Relaxed point defects in RbBi3S5 (Pnma)

Each is one defect in a periodic cell, named by the atoms that it adds and removes. Nearby atoms may have rearranged, and its site needn't be the most stable one. Unless it was free, the lattice is the bulk crystal's, which may come from another functional.

P in place of one S atom (Bi36PRb12S59, charge -1), relaxed in r2SCAN+rVV10:
108
Lattice="11.7584 0 0 0 12.1904 0 0 0 21.1072" pbc="T T T"
S 2.352 3.042 0.542
S 2.341 7.106 0.537
S 2.35 11.164 0.542
Bi 7.936 11.158 0.546
Bi 7.937 3.041 0.55
Bi 7.921 7.098 0.552
S 6.059 1.007 1.678
S 6.054 5.088 1.669
S 6.053 9.12 1.662
Rb 0.055 1.005 2.31
Rb 0.049 5.07 2.309
Rb 0.051 9.129 2.327
S 9.228 3.042 2.822
S 9.222 7.101 2.825
S 9.226 11.16 2.819
Bi 4.338 3.024 3.013
Bi 4.336 7.103 3.012
Bi 4.338 11.182 3.017
S 2.889 1.012 3.956
S 2.876 5.067 3.973
S 2.881 9.146 3.981
Bi 7.645 1.008 4.078
Bi 7.636 5.076 4.087
Bi 7.637 9.124 4.08
S 6.003 3.035 5.083
S 5.988 7.101 5.074
S 6.007 11.171 5.082
S 0.161 3.059 5.455
S 0.153 7.12 5.455
S 0.161 11.181 5.456
Bi 1.772 5.085 6.499
S 8.751 9.132 6.537
Bi 1.773 9.155 6.505
Bi 1.738 1.022 6.56
S 8.758 1.026 6.557
S 8.734 5.111 6.553
Bi 10.28 3.02 7.543
Bi 10.198 7.121 7.48
Bi 10.284 11.229 7.545
S 3.368 7.121 7.749
S 3.357 3.059 7.751
S 3.356 11.182 7.752
Rb 5.942 1.024 8.239
Rb 5.948 9.153 8.246
Rb 5.943 5.088 8.296
S 0.173 5.066 8.844
S 0.172 9.171 8.847
P 0.148 1.025 8.892
Bi 1.99 3.011 9.986
S 8.281 3.052 9.981
Bi 2.111 7.12 10.049
S 8.25 7.127 9.997
Bi 1.986 11.237 9.984
S 8.275 11.191 9.98
S 3.487 1.026 11.12
Bi 9.759 1.027 11.051
Bi 9.709 5.094 11.078
Bi 9.706 9.156 11.082
S 3.509 5.119 11.154
S 3.506 9.116 11.152
S 11.58 3.057 12.258
S 11.588 7.12 12.257
S 11.583 11.181 12.259
Rb 5.827 3.057 12.845
Rb 5.819 7.124 12.844
Rb 5.832 11.191 12.792
S 8.422 1.026 13.391
S 8.414 5.085 13.351
S 8.41 9.159 13.354
Bi 1.543 1.022 13.572
Bi 1.55 5.091 13.566
Bi 1.552 9.151 13.562
S 3.009 3.051 14.534
S 3.009 7.116 14.544
S 3.027 11.181 14.516
Bi 9.979 3.047 14.604
Bi 10.012 7.123 14.619
Bi 9.98 11.194 14.606
S 11.624 1.023 15.635
S 11.625 5.1 15.635
S 11.627 9.144 15.634
S 5.741 1.008 16.027
S 5.746 5.069 16.027
S 5.747 9.138 16.026
Bi 4.113 3.044 17.043
Bi 4.11 7.108 17.043
Bi 4.113 11.168 17.033
S 8.874 3.038 17.126
S 8.878 7.104 17.132
S 8.877 11.169 17.129
Bi 7.411 1.008 18.089
Bi 7.414 5.071 18.091
Bi 7.414 9.135 18.093
S 2.523 1.008 18.288
S 2.527 5.073 18.286
S 2.527 9.132 18.283
Rb 11.695 3.043 18.798
Rb 11.698 7.104 18.813
Rb 11.697 11.165 18.812
S 5.688 3.043 19.416
S 5.696 7.105 19.416
S 5.687 11.168 19.41
Bi 3.809 1.005 20.568
S 9.386 1.007 20.554
Bi 3.81 5.073 20.572
S 9.391 5.063 20.554
Bi 3.81 9.132 20.569
S 9.388 9.135 20.552

P in place of one S atom (Bi36PRb12S59, charge +1), relaxed in r2SCAN+rVV10:
108
Lattice="11.7584 0 0 0 12.1904 0 0 0 21.1072" pbc="T T T"
S 2.416 3.036 0.491
S 2.395 7.115 0.475
S 2.415 11.194 0.493
Bi 7.999 3.014 0.572
Bi 7.946 7.11 0.567
Bi 7.998 11.204 0.573
S 6.053 1.014 1.686
S 6.018 5.045 1.698
S 6.019 9.172 1.699
Rb 0.033 5.08 2.224
Rb 0.034 9.139 2.224
Rb 0.049 1.014 2.309
S 9.215 3.067 2.879
S 9.208 7.11 2.853
S 9.215 11.152 2.88
Bi 4.332 3.063 3.016
Bi 4.312 7.11 3.002
Bi 4.332 11.157 3.014
S 2.824 5.08 3.938
S 2.824 9.144 3.941
S 2.831 1.015 4.031
Bi 7.603 1.013 4.064
Bi 7.593 5.082 4.057
Bi 7.593 9.133 4.057
S 5.969 3.045 5.089
S 5.943 7.11 5.082
S 5.968 11.175 5.089
S 0.08 3.052 5.445
S 0.081 11.167 5.446
S 0.087 7.11 5.452
Bi 1.728 1.013 6.419
Bi 1.726 5.081 6.45
Bi 1.725 9.133 6.452
S 8.69 1.017 6.575
S 8.668 5.11 6.578
S 8.668 9.115 6.578
Bi 10.136 3.088 7.466
Bi 10.181 7.111 7.526
Bi 10.136 11.133 7.465
S 3.269 3.025 7.725
S 3.297 7.108 7.719
S 3.266 11.194 7.727
Rb 5.869 1.012 8.221
Rb 5.864 5.07 8.241
Rb 5.863 9.146 8.239
S 0.125 5.076 8.833
S 0.125 9.141 8.835
S 11.69 1.013 9
S 8.292 2.994 9.999
Bi 2 3.075 10.027
Bi 1.967 7.108 9.965
S 8.248 7.113 10
Bi 2.002 11.14 10.03
S 8.29 11.232 10.002
Bi 9.87 1.016 10.94
S 3.435 1.013 11.092
S 3.442 5.088 11.087
Bi 9.71 5.087 11.116
S 3.445 9.124 11.085
Bi 9.709 9.136 11.117
S 11.582 3.045 12.275
S 11.548 7.111 12.251
S 11.578 11.182 12.276
Rb 5.78 3.114 12.623
Rb 5.773 11.1 12.621
Rb 5.757 7.109 12.882
S 8.376 5.095 13.367
S 8.376 9.128 13.37
Bi 1.515 1.013 13.588
Bi 1.523 5.058 13.579
Bi 1.521 9.156 13.583
S 7.569 1.007 14.426
S 3.047 3.058 14.476
S 3.041 11.156 14.478
S 2.925 7.107 14.601
Bi 9.925 7.114 14.602
Bi 9.902 3.055 14.754
Bi 9.898 11.171 14.759
S 11.585 1.016 15.645
S 11.555 5.001 15.618
S 11.554 9.215 15.62
P 6.088 1.018 15.934
S 5.917 5.135 15.973
S 5.919 9.097 15.973
Bi 4.316 3.12 16.893
Bi 4.321 11.12 16.893
Bi 4.224 7.12 17.024
S 9.017 7.113 17.186
S 9.073 3.076 17.281
S 9.074 11.151 17.285
S 2.732 1.021 18.138
Bi 7.51 5.106 18.127
Bi 7.511 9.123 18.128
Bi 7.538 1.022 18.169
S 2.649 5.069 18.189
S 2.646 9.164 18.192
Rb 0.077 7.114 18.828
Rb 0.141 3.013 18.867
Rb 0.142 11.22 18.87
S 5.782 3.065 19.377
S 5.778 7.115 19.406
S 5.784 11.167 19.378
Bi 3.897 1.02 20.467
Bi 3.863 5.063 20.515
Bi 3.861 9.165 20.515
S 9.406 5.097 20.582
S 9.406 9.121 20.581
S 9.576 1.013 20.747

P in place of one S atom (Bi36PRb12S59, charge +3), relaxed in r2SCAN+rVV10:
108
Lattice="11.7584 0 0 0 12.1904 0 0 0 21.1072" pbc="T T T"
S 2.41 3.063 0.623
Bi 7.797 3.117 0.594
S 2.392 7.206 0.552
Bi 7.867 7.183 0.587
Bi 7.793 11.139 0.57
S 2.424 11.191 0.59
S 6.019 1.054 1.688
S 6.028 5.081 1.689
S 5.979 9.163 1.672
Rb 0.031 9.178 2.271
Rb 0.045 5.133 2.402
Rb 0.075 0.996 2.476
S 9.224 3.049 2.695
S 9.215 7.16 2.82
S 9.199 11.2 2.782
Bi 4.347 3.071 3.089
Bi 4.31 7.132 3.078
Bi 4.321 11.209 3.086
S 2.895 1.039 4.033
S 2.869 5.106 3.992
S 2.849 9.161 3.968
Bi 7.647 1.01 4.087
Bi 7.654 5.104 4.103
Bi 7.675 9.16 4.113
S 6.046 3.08 5.113
S 6.032 7.113 5.088
S 6.032 11.209 5.106
S 0.126 3.01 5.439
S 0.124 7.066 5.445
S 0.125 11.133 5.443
Bi 1.749 0.975 6.505
Bi 1.753 5.049 6.487
Bi 1.751 9.103 6.473
S 8.755 0.982 6.56
S 8.745 5.045 6.573
S 8.739 9.108 6.57
Bi 10.238 3.004 7.503
Bi 10.236 7.061 7.504
Bi 10.234 11.142 7.501
S 3.357 3 7.694
S 3.364 7.074 7.674
S 3.355 11.125 7.687
Rb 5.942 0.964 8.227
Rb 5.935 5.036 8.239
Rb 5.938 9.094 8.274
S 0.173 5.042 8.847
S 0.169 9.102 8.839
S 0.157 0.978 8.864
Bi 2.077 7.073 9.943
Bi 2.077 2.992 9.951
S 8.308 2.996 10.001
S 8.294 7.062 10.022
Bi 2.076 11.11 9.955
S 8.295 11.114 10.016
S 3.545 0.954 11.04
S 3.542 5.04 11.037
Bi 9.727 0.963 11.112
Bi 9.741 5.028 11.101
S 3.526 9.094 11.071
Bi 9.766 9.091 11.062
S 11.692 7.068 12.238
S 11.658 11.094 12.24
S 11.634 2.986 12.262
Rb 5.996 3.032 12.562
Rb 5.94 7.084 12.7
Rb 5.934 11.07 12.655
Bi 1.647 0.941 13.428
S 8.473 0.955 13.433
Bi 1.663 5.022 13.42
S 8.506 5.045 13.418
S 8.551 9.083 13.422
Bi 1.676 9.08 13.559
S 3.256 2.945 14.281
S 3.163 7.014 14.464
S 3.165 11.143 14.485
Bi 10.145 3.011 14.641
Bi 10.147 7.071 14.569
Bi 10.131 11.128 14.562
S 0.064 1.004 15.601
S 0.077 4.985 15.598
S 11.746 9.097 15.636
S 5.712 9.087 16.022
S 5.733 4.739 16.178
Bi 2.412 3.025 16.828
Bi 4.117 7.05 17.027
S 8.861 7.143 17.039
Bi 4.092 11.044 17.042
S 8.73 11.245 16.977
P 5.117 2.935 17.087
S 9.113 3.082 17.273
Bi 7.391 9.176 18.099
Bi 7.585 1.095 18.16
Bi 7.658 5.155 18.201
S 2.631 9.198 18.167
S 2.39 0.818 18.41
S 2.386 5.259 18.422
Rb 11.544 11.087 18.664
Rb 11.618 7.246 18.809
S 5.538 3.149 19.174
Rb 11.638 3.042 19.419
S 5.722 7.135 19.402
S 5.732 11.197 19.397
S 9.143 0.986 20.347
S 9.31 5.154 20.541
S 9.3 9.175 20.528
Bi 3.806 1 20.622
Bi 3.8 5.145 20.628
Bi 3.932 9.175 20.61

P in place of one S atom (Bi36PRb12S59, atomic moments summing to 0.5 μB), relaxed in r2SCAN+rVV10:
108
Lattice="11.7584 0 0 0 12.1904 0 0 0 21.1072" pbc="T T T"
Bi 7.92 3.047 0.544
S 2.358 3.051 0.541
S 2.362 7.114 0.545
S 2.359 11.174 0.543
Bi 7.921 11.17 0.543
Bi 7.916 7.109 0.55
S 6.037 1.013 1.688
S 6.033 5.075 1.688
S 6.033 9.141 1.689
Rb 0.038 1.012 2.293
Rb 0.04 5.08 2.303
Rb 0.04 9.135 2.302
S 9.212 3.047 2.819
S 9.211 7.109 2.826
S 9.212 11.171 2.818
Bi 4.324 3.046 3.027
Bi 4.33 7.109 3.029
Bi 4.323 11.174 3.026
S 2.853 1.016 3.981
S 2.858 5.079 3.985
S 2.858 9.143 3.985
Bi 7.625 1.012 4.062
Bi 7.623 5.075 4.072
Bi 7.623 9.139 4.073
S 5.989 3.042 5.087
S 5.994 7.109 5.093
S 5.989 11.176 5.087
S 0.129 3.051 5.464
S 0.144 7.108 5.452
S 0.13 11.165 5.464
Bi 1.755 1.011 6.504
S 8.763 1.016 6.545
Bi 1.75 5.074 6.5
Bi 1.751 9.136 6.5
S 8.717 5.06 6.56
S 8.716 9.16 6.561
Bi 10.215 3.056 7.515
Bi 10.211 7.109 7.51
Bi 10.214 11.162 7.515
S 3.343 7.107 7.736
S 3.35 3.02 7.764
S 3.35 11.196 7.766
Rb 5.97 1.011 8.188
Rb 5.919 5.075 8.272
Rb 5.919 9.139 8.271
S 0.15 1.011 8.845
S 0.111 5.13 8.821
S 0.111 9.086 8.82
Bi 2.043 3.038 10.036
S 8.242 3.048 10.016
Bi 2.045 7.108 10.007
S 8.259 7.112 10.002
Bi 2.041 11.176 10.039
S 8.245 11.175 10.013
Bi 9.701 1.016 11.092
S 3.499 5.084 11.115
Bi 9.711 5.08 11.086
S 3.5 9.129 11.116
Bi 9.71 9.14 11.085
P 3.448 1.013 11.218
S 11.596 3.04 12.259
S 11.596 7.11 12.253
S 11.597 11.181 12.258
Rb 5.843 7.11 12.833
Rb 5.879 3.091 12.892
Rb 5.879 11.134 12.892
S 8.427 1.015 13.378
S 8.443 5.093 13.378
S 8.442 9.128 13.377
Bi 1.612 1.011 13.519
Bi 1.549 5.079 13.57
Bi 1.549 9.137 13.571
S 3.028 3.033 14.512
S 3.027 7.108 14.518
S 3.027 11.179 14.515
Bi 10.021 3.052 14.614
Bi 10.019 7.112 14.627
Bi 10.021 11.172 14.614
S 11.686 1.016 15.587
S 11.651 5.074 15.644
S 11.651 9.145 15.645
S 5.756 1.016 16.022
S 5.751 5.071 16.01
S 5.751 9.151 16.011
Bi 4.123 3.047 17.043
Bi 4.123 7.113 17.033
Bi 4.122 11.18 17.045
S 8.912 3.036 17.133
S 8.887 7.11 17.127
S 8.911 11.183 17.132
Bi 7.425 1.016 18.085
Bi 7.423 5.072 18.077
Bi 7.422 9.149 18.076
S 2.525 1.017 18.282
S 2.536 5.086 18.281
S 2.535 9.137 18.28
Rb 11.713 3.061 18.849
Rb 11.703 7.112 18.821
Rb 11.711 11.167 18.85
S 5.697 3.049 19.402
S 5.712 7.112 19.4
S 5.696 11.176 19.401
Bi 3.811 1.016 20.563
S 9.377 1.013 20.563
Bi 3.818 5.082 20.566
S 9.367 5.079 20.552
Bi 3.819 9.142 20.564
S 9.369 9.136 20.553

P in place of one S atom (Bi36PRb12S59, charge +2, atomic moments summing to 0.5 μB), relaxed in r2SCAN+rVV10:
108
Lattice="11.7584 0 0 0 12.1904 0 0 0 21.1072" pbc="T T T"
S 2.405 7.121 0.411
S 2.438 3.048 0.488
S 2.441 11.183 0.492
Bi 7.991 3.02 0.59
Bi 7.944 7.108 0.567
Bi 7.994 11.197 0.592
S 6.043 1.014 1.68
S 6.001 5.045 1.683
S 6.001 9.171 1.684
Rb 0.027 5.084 2.223
Rb 0.029 9.134 2.226
Rb 0.042 1.015 2.327
S 9.211 3.069 2.888
S 9.198 7.109 2.856
S 9.213 11.149 2.891
Bi 4.329 3.061 3.027
Bi 4.31 7.11 3.019
Bi 4.329 11.16 3.028
S 2.816 5.081 3.933
S 2.818 9.142 3.937
S 2.828 1.016 4.033
Bi 7.598 1.012 4.072
Bi 7.591 5.078 4.062
Bi 7.592 9.136 4.063
S 5.966 3.045 5.095
S 5.937 7.11 5.082
S 5.967 11.174 5.097
S 0.076 3.051 5.438
S 0.083 7.109 5.444
S 0.077 11.167 5.44
Bi 1.723 1.012 6.415
Bi 1.722 5.081 6.44
Bi 1.723 9.132 6.443
S 8.681 1.017 6.57
S 8.656 5.109 6.569
S 8.658 9.114 6.569
Bi 10.13 3.087 7.452
Bi 10.176 7.109 7.51
Bi 10.13 11.134 7.451
S 3.266 3.025 7.719
S 3.288 7.107 7.712
S 3.262 11.192 7.722
Rb 5.864 1.01 8.211
Rb 5.858 5.071 8.233
Rb 5.857 9.142 8.229
S 0.113 5.074 8.826
S 0.11 9.141 8.827
S 11.681 1.012 8.991
Bi 1.945 7.108 9.949
S 8.298 2.997 10.004
Bi 1.994 3.069 10.012
S 8.253 7.113 10.007
Bi 1.992 11.144 10.017
S 8.297 11.226 10.006
Bi 9.872 1.015 10.932
S 3.424 1.011 11.096
S 3.417 5.088 11.093
Bi 9.714 5.09 11.109
S 3.418 9.123 11.093
Bi 9.715 9.133 11.112
S 11.601 3.038 12.288
S 11.563 7.113 12.256
S 11.6 11.185 12.289
Rb 5.777 3.131 12.571
Rb 5.77 11.081 12.56
Rb 5.773 7.108 12.877
S 8.396 5.091 13.379
S 8.395 9.132 13.381
Bi 1.55 1.011 13.593
Bi 1.55 5.06 13.552
Bi 1.551 9.156 13.559
S 7.536 0.998 14.394
S 3.071 3.069 14.49
S 3.072 11.146 14.5
S 2.939 7.106 14.595
Bi 9.922 7.115 14.584
Bi 9.98 3.074 14.747
Bi 9.979 11.151 14.752
S 11.575 4.986 15.618
S 11.578 9.226 15.623
S 11.619 1.018 15.656
P 6.154 1.039 15.905
S 5.899 5.12 15.983
S 5.905 9.114 15.984
Bi 4.212 3.158 16.963
Bi 4.29 7.12 16.979
Bi 4.229 11.085 16.973
S 9.017 7.11 17.174
S 9.073 3.074 17.274
S 9.08 11.146 17.28
Bi 7.525 5.101 18.136
Bi 7.529 9.12 18.137
S 2.717 1.018 18.153
Bi 7.6 1.013 18.199
S 2.662 5.034 18.162
S 2.67 9.219 18.156
Rb 0.08 7.125 18.807
Rb 0.118 3.011 18.901
Rb 0.121 11.226 18.909
S 5.788 3.053 19.369
S 5.787 7.114 19.396
S 5.793 11.179 19.374
Bi 3.924 1.023 20.499
Bi 3.908 5.063 20.535
Bi 3.91 9.17 20.54
S 9.4 5.096 20.578
S 9.403 9.12 20.581
S 9.568 1.013 20.754
